Relaxed structures from a DFT study of a Si dangling bond (backed by three C) near the interface of SiO2 on the polar faces of 4H-SiC

They can include metastable forms and reference structures, such as a clean host or a free molecule. Learned potentials proposed many of the starting structures, and made any amorphous part.

A reaction's end (C91H10NO63Si120, net moment 1 μB), relaxed in HSE06:
285
Lattice="11.0972 0 0 -0.4268 11.089 0 -0.8096 0.6209 25.9901" pbc="T T T"
C 4.069 4.632 0.517
C 3.175 7.628 0.636
C 7.972 1.049 0.741
C 4.943 1.632 0.665
C 0.978 5.302 0.731
C 6.161 6.864 0.712
C 8.279 9.033 0.709
C 10.859 0.116 0.776
C 1.895 2.383 0.774
C 10.023 3.053 0.8
C 7.041 3.892 0.79
C 9.192 6.07 0.814
C 0.19 8.292 0.815
C 5.313 9.819 0.792
C 2.325 10.564 0.773
Si 3.636 2.897 1.247
Si 2.76 5.853 1.178
Si 5.745 5.13 1.304
Si 4.883 8.088 1.341
Si 7.042 10.329 1.281
Si 1.466 0.664 1.393
Si 6.606 2.177 1.363
Si 0.615 3.581 1.395
Si 8.746 4.322 1.4
Si -0.218 6.587 1.445
Si 7.86 7.324 1.355
Si 1.902 8.821 1.353
Si 9.988 9.502 1.384
Si 4.042 11.043 1.375
Si 9.641 1.367 1.508
C 2.76 5.845 3.129
C 6.604 2.153 3.246
C 3.63 2.899 3.171
C 5.737 5.113 3.202
C 7.885 7.321 3.238
C 4.886 8.075 3.223
C 1.914 8.807 3.239
C 7.044 10.315 3.198
C 1.477 0.67 3.27
C 9.611 1.39 3.341
C 0.629 3.611 3.271
C 8.745 4.359 3.27
C -0.212 6.574 3.296
C 10.008 9.523 3.265
C 4.044 11.037 3.251
Si 5.319 3.389 3.848
Si 2.351 4.128 3.826
Si 4.457 6.343 3.827
Si 6.601 8.574 3.839
Si 6.181 0.431 3.867
Si 3.194 1.18 3.862
Si 0.22 1.898 3.927
Si 8.308 2.636 3.896
Si 10.455 4.846 3.897
Si 7.447 5.597 3.858
Si 1.507 7.074 3.855
Si 9.591 7.806 3.891
Si 3.616 9.308 3.871
Si 0.627 10.028 3.885
Si 8.735 10.752 3.904
C 5.324 3.383 5.745
C 2.355 4.128 5.735
C 7.453 5.599 5.747
C 4.464 6.346 5.729
C 1.505 7.076 5.748
C 6.601 8.568 5.737
C 6.181 0.419 5.756
C 3.195 1.175 5.761
C 0.212 1.9 5.798
C 8.308 2.635 5.773
C 10.454 4.852 5.773
C 9.595 7.81 5.772
C 3.618 9.306 5.762
C 0.632 10.032 5.777
C 8.735 10.757 5.782
Si 1.492 0.671 6.404
Si 9.59 1.398 6.386
Si 6.597 2.141 6.377
Si 3.624 2.895 6.386
Si 0.652 3.632 6.381
Si 8.739 4.365 6.374
Si 5.741 5.114 6.359
Si 2.774 5.847 6.383
Si -0.205 6.582 6.371
Si 7.876 7.33 6.363
Si 4.896 8.069 6.37
Si 1.918 8.8 6.39
Si 10.021 9.534 6.4
Si 7.026 10.28 6.396
Si 4.048 11.029 6.39
C 8.744 4.363 8.25
C 5.739 5.117 8.24
C -0.199 6.587 8.246
C 7.875 7.337 8.238
C 1.491 0.674 8.291
C 9.588 1.395 8.256
C 6.593 2.131 8.258
C 3.626 2.89 8.281
C 0.657 3.634 8.257
C 2.772 5.846 8.278
C 4.899 8.068 8.264
C 1.919 8.801 8.279
C 10.024 9.539 8.283
C 7.027 10.284 8.286
C 4.047 11.026 8.284
Si 10.052 3.11 8.847
Si 7.005 3.863 8.833
Si 9.177 6.121 8.826
Si 7.886 0.923 8.914
Si 4.895 1.657 8.935
Si 1.923 2.406 8.921
Si 4.048 4.612 8.912
Si 1.065 5.352 8.91
Si 6.177 6.836 8.887
Si 3.201 7.571 8.914
Si 0.21 8.305 8.903
Si 8.309 9.051 8.903
Si 5.321 9.789 8.918
Si 2.344 10.527 8.912
Si -0.653 11.27 8.907
C 10.065 3.098 10.705
C 6.998 3.854 10.682
C 9.18 6.127 10.675
C 7.889 0.929 10.822
C 1.921 2.415 10.823
C 4.055 4.613 10.813
C 1.066 5.348 10.819
C 6.18 6.836 10.781
C 3.206 7.573 10.817
C 0.206 8.299 10.794
C 8.308 9.051 10.796
C 5.322 9.79 10.819
C 2.34 10.529 10.797
C -0.657 11.278 10.796
C 4.893 1.657 10.86
Si 8.747 4.36 11.09
Si 1.484 0.68 11.4
Si 9.598 1.43 11.45
Si 6.617 2.172 11.447
Si 0.615 3.626 11.448
Si 5.786 5.098 11.383
Si 2.781 5.848 11.444
Si -0.237 6.567 11.408
Si 7.898 7.304 11.386
Si 1.909 8.802 11.417
Si 10.025 9.547 11.396
Si 7.032 10.286 11.435
Si 3.615 2.907 11.49
Si 4.914 8.067 11.456
Si 4.034 11.006 11.469
C 8.756 4.344 12.813
C 1.486 0.682 13.254
C 5.835 5.087 13.262
C 2.815 5.851 13.342
C -0.264 6.535 13.325
C 7.918 7.273 13.281
C 1.894 8.807 13.293
C 10.029 9.561 13.265
C 7.031 10.287 13.322
C 9.592 1.456 13.423
C 6.631 2.188 13.38
C 3.595 2.926 13.447
C 0.575 3.63 13.394
C 4.931 8.065 13.392
C 4.032 10.992 13.386
Si 10.208 4.791 13.846
Si 7.653 5.44 13.788
Si 3.171 1.154 13.948
Si 8.367 2.885 13.868
Si 4.577 6.307 13.909
Si 1.463 7.069 13.888
Si 9.61 7.82 13.855
Si 6.675 8.532 13.95
Si 0.629 10.054 13.881
Si 8.739 10.778 13.928
Si 6.178 0.438 13.955
Si 0.234 1.879 13.978
Si 5.356 3.425 13.959
Si 2.259 4.194 14.02
Si 3.573 9.235 14.016
C 8.732 4.404 15.131
O 4.823 6.196 15.536
O 9.545 7.95 15.485
O 0.675 10.23 15.523
O 6.055 0.452 15.568
O 2.956 1.043 15.575
O 0.429 1.673 15.635
O 5.492 3.653 15.591
O 1.988 4.47 15.633
O 6.991 8.563 15.58
O 3.345 8.999 15.636
O 8.736 10.512 15.558
Si 8.48 9.004 16.126
Si 1.531 0.565 16.205
H 8.711 4.442 16.216
Si 5.181 4.948 16.513
O 2.346 6.798 16.936
Si 2.371 5.176 17.044
Si 6.177 0.741 17.137
H 10.365 1.801 17.054
Si 3.026 8.281 17.063
O 7.41 1.756 17.342
O 3.857 4.662 17.39
O 4.841 1.462 17.719
O 6.253 5.281 17.669
O 8.716 8.934 17.694
O 1.644 0.445 17.803
O 4.455 8.154 17.798
O 5.986 10.386 17.841
O 9.992 1.579 17.915
O 2.046 9.148 18.019
O 1.501 4.623 18.292
H 0.239 7.225 18.266
Si 8.576 2.142 18.389
O 8.647 3.764 18.548
Si 5.506 9.053 18.626
O 8.828 6.469 18.738
Si 1.427 10.354 18.924
Si 8.328 8 18.95
O 6.714 8.066 19.023
Si 4.499 2.209 19.117
O 2.941 2.61 19.239
Si 5.815 5.034 19.252
N 0.331 7.308 19.268
O 5.417 3.482 19.392
Si 8.604 5.061 19.515
H 1.317 7.292 19.475
Si 1.854 3.73 19.616
O 0.001 10.17 19.643
H 4.767 5.936 19.714
H -0.054 6.471 19.672
O 8.18 1.407 19.773
O 4.803 9.542 19.979
O 0.481 3.053 20.14
O 7.137 5.198 20.176
O 2.467 10.65 20.154
O 4.909 1.157 20.261
O 8.939 8.663 20.271
O 9.732 4.87 20.656
Si 4.016 10.761 20.659
Si 10.071 9.689 20.792
O 2.413 4.648 20.862
Si 8.669 1.143 21.284
Si -0.548 3.606 21.275
O 9.246 10.97 21.369
O 9.514 2.465 21.715
O 1.09 6.673 21.819
O -0.23 8.988 22.022
O 7.33 0.939 22.196
Si 1.657 5.206 22.193
O 4.501 10.683 22.204
O 0.396 4.196 22.472
Si 0.204 7.638 22.764
Si 5.614 11.515 23.054
O 9.982 6.795 23.223
O 2.536 5.43 23.529
O 5.218 1.542 23.851
O 8.842 4.465 24.127
O 1.146 7.947 24.051
O 9.762 2.033 24.333
O 4.179 3.696 24.263
O 5.074 6.002 24.322
O 3.938 8.192 24.284
O 6.684 8.241 24.306
O 6.168 10.636 24.279
O 2.628 1.602 24.392
O 2.397 10.133 24.356
O 8.717 10.38 24.361
O 0.008 11.253 24.353
Si 9.601 5.88 24.491
Si 3.697 5.16 24.628
Si 4.092 2.198 24.772
Si 5.319 7.52 24.836
Si 2.445 8.577 24.778
Si 7.319 9.674 24.844
Si 1.506 11.334 24.922
Si 9.639 11.632 24.904
Si 8.805 3.123 25.067
O -0.087 5.672 25.309
O 7.454 2.146 25.356
O 8.565 6.766 25.374
H 1.006 3.012 25.67
H 6.261 4.499 25.686
H -0.637 8.868 25.711
H 4.474 10.453 25.69

A reaction's end (C91H10NO63Si120, net moment 1 μB), relaxed in HSE06:
285
Lattice="11.0972 0 0 -0.4268 11.089 0 -0.8096 0.6209 25.9901" pbc="T T T"
C 4.054 4.633 0.514
C 3.162 7.622 0.638
C 7.958 1.046 0.74
C 4.93 1.632 0.656
C 0.963 5.298 0.731
C 6.15 6.862 0.712
C 8.269 9.03 0.712
C 10.846 0.112 0.777
C 1.882 2.379 0.769
C 10.009 3.05 0.801
C 7.026 3.889 0.787
C 9.178 6.066 0.812
C 0.177 8.288 0.813
C 5.299 9.815 0.789
C 2.313 10.559 0.768
Si 3.622 2.896 1.241
Si 2.745 5.85 1.179
Si 5.73 5.128 1.302
Si 4.869 8.085 1.34
Si 7.028 10.325 1.278
Si 1.454 0.66 1.39
Si 6.591 2.174 1.36
Si 0.601 3.577 1.394
Si 8.731 4.318 1.398
Si -0.232 6.582 1.443
Si 7.848 7.32 1.356
Si 1.889 8.817 1.352
Si 9.976 9.498 1.386
Si 4.029 11.042 1.369
Si 9.627 1.363 1.507
C 2.742 5.84 3.129
C 6.586 2.148 3.242
C 3.613 2.895 3.166
C 5.72 5.109 3.2
C 7.868 7.316 3.237
C 4.869 8.07 3.221
C 1.897 8.803 3.237
C 7.026 10.31 3.195
C 4.027 11.033 3.246
C 1.461 0.665 3.267
C 9.595 1.385 3.339
C 0.612 3.606 3.269
C 8.728 4.354 3.268
C -0.229 6.569 3.294
C 9.992 9.518 3.265
Si 5.301 3.384 3.845
Si 2.334 4.122 3.824
Si 4.439 6.339 3.825
Si 6.583 8.569 3.836
Si 6.163 0.426 3.864
Si 3.177 1.176 3.86
Si 0.203 1.892 3.925
Si 8.29 2.63 3.893
Si 10.437 4.841 3.894
Si 7.429 5.592 3.856
Si 1.489 7.069 3.853
Si 9.573 7.801 3.89
Si 3.598 9.305 3.867
Si 0.611 10.023 3.884
Si 8.717 10.747 3.902
C 5.303 3.377 5.743
C 2.335 4.122 5.733
C 7.432 5.592 5.744
C 4.443 6.34 5.726
C 1.484 7.07 5.746
C 6.579 8.562 5.733
C 6.16 0.412 5.753
C 3.175 1.169 5.76
C 0.192 1.892 5.796
C 8.287 2.627 5.77
C 10.434 4.845 5.77
C 9.574 7.804 5.77
C 3.597 9.301 5.759
C 0.612 10.026 5.776
C 8.714 10.75 5.78
Si 1.473 0.664 6.404
Si 9.569 1.391 6.384
Si 6.575 2.133 6.375
Si 3.603 2.889 6.385
Si 0.631 3.624 6.378
Si 8.717 4.356 6.37
Si 5.718 5.108 6.357
Si 2.753 5.84 6.38
Si -0.226 6.575 6.368
Si 7.853 7.324 6.358
Si 4.874 8.064 6.368
Si 1.898 8.795 6.388
Si 10 9.527 6.398
Si 7.004 10.273 6.394
Si 4.027 11.022 6.39
C 8.719 4.353 8.244
C 5.713 5.109 8.237
C -0.224 6.58 8.242
C 7.848 7.33 8.231
C 1.469 0.666 8.292
C 9.567 1.387 8.254
C 6.569 2.121 8.255
C 3.602 2.882 8.282
C 0.634 3.624 8.253
C 2.747 5.839 8.275
C 4.873 8.061 8.261
C 1.896 8.794 8.277
C 10 9.532 8.28
C 7.002 10.275 8.283
C 4.023 11.017 8.284
Si 10.03 3.102 8.844
Si 6.978 3.854 8.828
Si 9.148 6.112 8.816
Si 7.864 0.913 8.91
Si 4.87 1.648 8.937
Si 1.899 2.398 8.922
Si 4.021 4.605 8.912
Si 1.039 5.342 8.902
Si 6.15 6.828 8.882
Si 3.176 7.563 8.913
Si 0.187 8.298 8.899
Si 8.284 9.042 8.899
Si 5.296 9.78 8.919
Si 2.321 10.519 8.916
Si -0.675 11.262 8.906
C 10.041 3.089 10.704
C 6.966 3.842 10.674
C 9.142 6.116 10.659
C 7.868 0.916 10.815
C 1.896 2.407 10.826
C 4.021 4.606 10.816
C 1.033 5.336 10.806
C 6.147 6.826 10.775
C 3.178 7.562 10.817
C 0.182 8.29 10.788
C 8.281 9.04 10.79
C 5.294 9.778 10.822
C 2.316 10.52 10.804
C -0.68 11.269 10.796
C 4.866 1.646 10.863
Si 8.715 4.349 11.078
Si 1.46 0.673 11.403
Si 9.575 1.421 11.448
Si 6.595 2.156 11.437
Si 5.754 5.088 11.38
Si 2.741 5.838 11.439
Si -0.278 6.551 11.38
Si 7.861 7.294 11.377
Si 1.887 8.794 11.42
Si 10 9.536 11.39
Si 7.006 10.275 11.433
Si 3.588 2.9 11.497
Si 0.591 3.618 11.454
Si 4.885 8.053 11.463
Si 4.011 10.994 11.482
C 8.717 4.329 12.8
C 1.465 0.68 13.26
C 5.795 5.075 13.253
C 2.735 5.84 13.342
C -0.315 6.517 13.266
C 7.872 7.264 13.267
C 1.87 8.797 13.299
C 10.002 9.55 13.261
C 7.005 10.274 13.319
C 9.571 1.446 13.424
C 6.614 2.164 13.357
C 0.548 3.621 13.413
C 4.902 8.048 13.403
C 4.011 10.976 13.406
C 3.572 2.92 13.46
Si 10.171 4.784 13.821
Si 7.614 5.43 13.775
Si 9.565 7.802 13.829
Si 8.339 2.875 13.861
Si 5.35 3.401 13.936
Si 4.527 6.293 13.942
Si 1.364 7.094 13.91
Si 6.639 8.523 13.95
Si 0.603 10.051 13.864
Si 8.712 10.769 13.919
Si 6.162 0.427 13.966
Si 3.155 1.146 13.956
Si 0.211 1.869 13.991
Si 2.231 4.193 14.047
Si 3.551 9.211 14.055
H 3.051 7.117 14.909
C 8.702 4.404 15.116
N 0.963 7.371 15.547
O 9.427 7.919 15.455
O 0.656 10.228 15.518
O 6.081 0.458 15.587
O 2.949 1.038 15.586
O 5.587 3.562 15.56
O 4.883 6.087 15.552
O 6.928 8.586 15.588
O 8.711 10.511 15.55
O 0.425 1.659 15.654
O 2.011 4.537 15.664
O 3.365 9.04 15.705
H 0.851 8.322 15.87
H 0.311 6.778 16.032
Si 8.426 9.01 16.116
Si 1.533 0.552 16.216
H 8.684 4.442 16.201
Si 5.247 4.825 16.506
Si 6.257 0.78 17.146
H 10.405 1.756 17.086
Si 2.503 5.095 17.119
Si 3.139 8.246 17.14
O 7.474 1.824 17.313
O 2.731 6.679 17.27
O 3.939 4.399 17.354
O 6.306 5.222 17.652
O 8.762 8.947 17.672
O 4.922 1.467 17.77
O 4.595 8.306 17.806
O 1.249 11.47 17.811
O 6.165 10.461 17.889
O 10.033 1.543 17.951
O 2.06 9.047 18.057
O 1.566 4.568 18.329
Si 8.63 2.171 18.386
O 8.757 3.79 18.517
O 8.984 6.485 18.701
Si 5.653 9.132 18.663
Si 8.425 7.993 18.927
Si 1.508 10.298 18.93
O 6.82 8.085 19.052
Si 4.573 2.222 19.166
Si 5.901 5.033 19.248
O 3.008 2.588 19.312
O 5.495 3.491 19.461
Si 8.721 5.085 19.487
Si 1.908 3.703 19.668
H 4.848 5.949 19.678
O 0.106 10.035 19.674
O 8.184 1.475 19.778
O 4.965 9.6 20.029
O 7.244 5.246 20.126
O 2.568 10.627 20.129
O 0.541 3.015 20.192
O 9.095 8.597 20.247
O 4.978 1.177 20.317
O 9.803 4.864 20.657
Si 4.096 10.773 20.685
Si -0.98 9.7 20.82
O 2.449 4.658 20.889
Si 8.682 1.169 21.278
Si -0.502 3.602 21.297
O 9.257 10.982 21.303
O 9.552 2.464 21.734
O 1.055 6.697 21.767
O -0.229 9.02 22.083
O 7.36 0.937 22.207
Si 1.662 5.25 22.183
O 4.517 10.69 22.246
O 0.426 4.216 22.495
Si 0.196 7.633 22.769
Si 5.634 11.54 23.074
O 9.971 6.792 23.222
O 2.536 5.509 23.518
O 5.237 1.587 23.845
O 8.83 4.461 24.125
O 1.143 7.913 24.056
O 4.106 3.702 24.24
O 9.751 2.031 24.337
O 5.075 5.994 24.328
O 3.929 8.183 24.287
O 6.668 8.254 24.301
O 2.372 10.112 24.349
O 6.173 10.666 24.308
O -0.003 11.257 24.349
O 2.634 1.575 24.377
O 8.713 10.374 24.358
Si 9.587 5.877 24.49
Si 3.678 5.177 24.62
Si 4.081 2.205 24.761
Si 5.313 7.517 24.836
Si 2.434 8.56 24.78
Si 7.313 9.677 24.85
Si 1.497 11.322 24.918
Si 9.629 11.629 24.906
Si 8.793 3.122 25.068
O -0.104 5.667 25.31
O 7.444 2.145 25.357
O 8.547 6.762 25.37
H 0.989 3.008 25.665
H 6.247 4.497 25.683
H -0.653 8.864 25.709
H 4.459 10.446 25.686
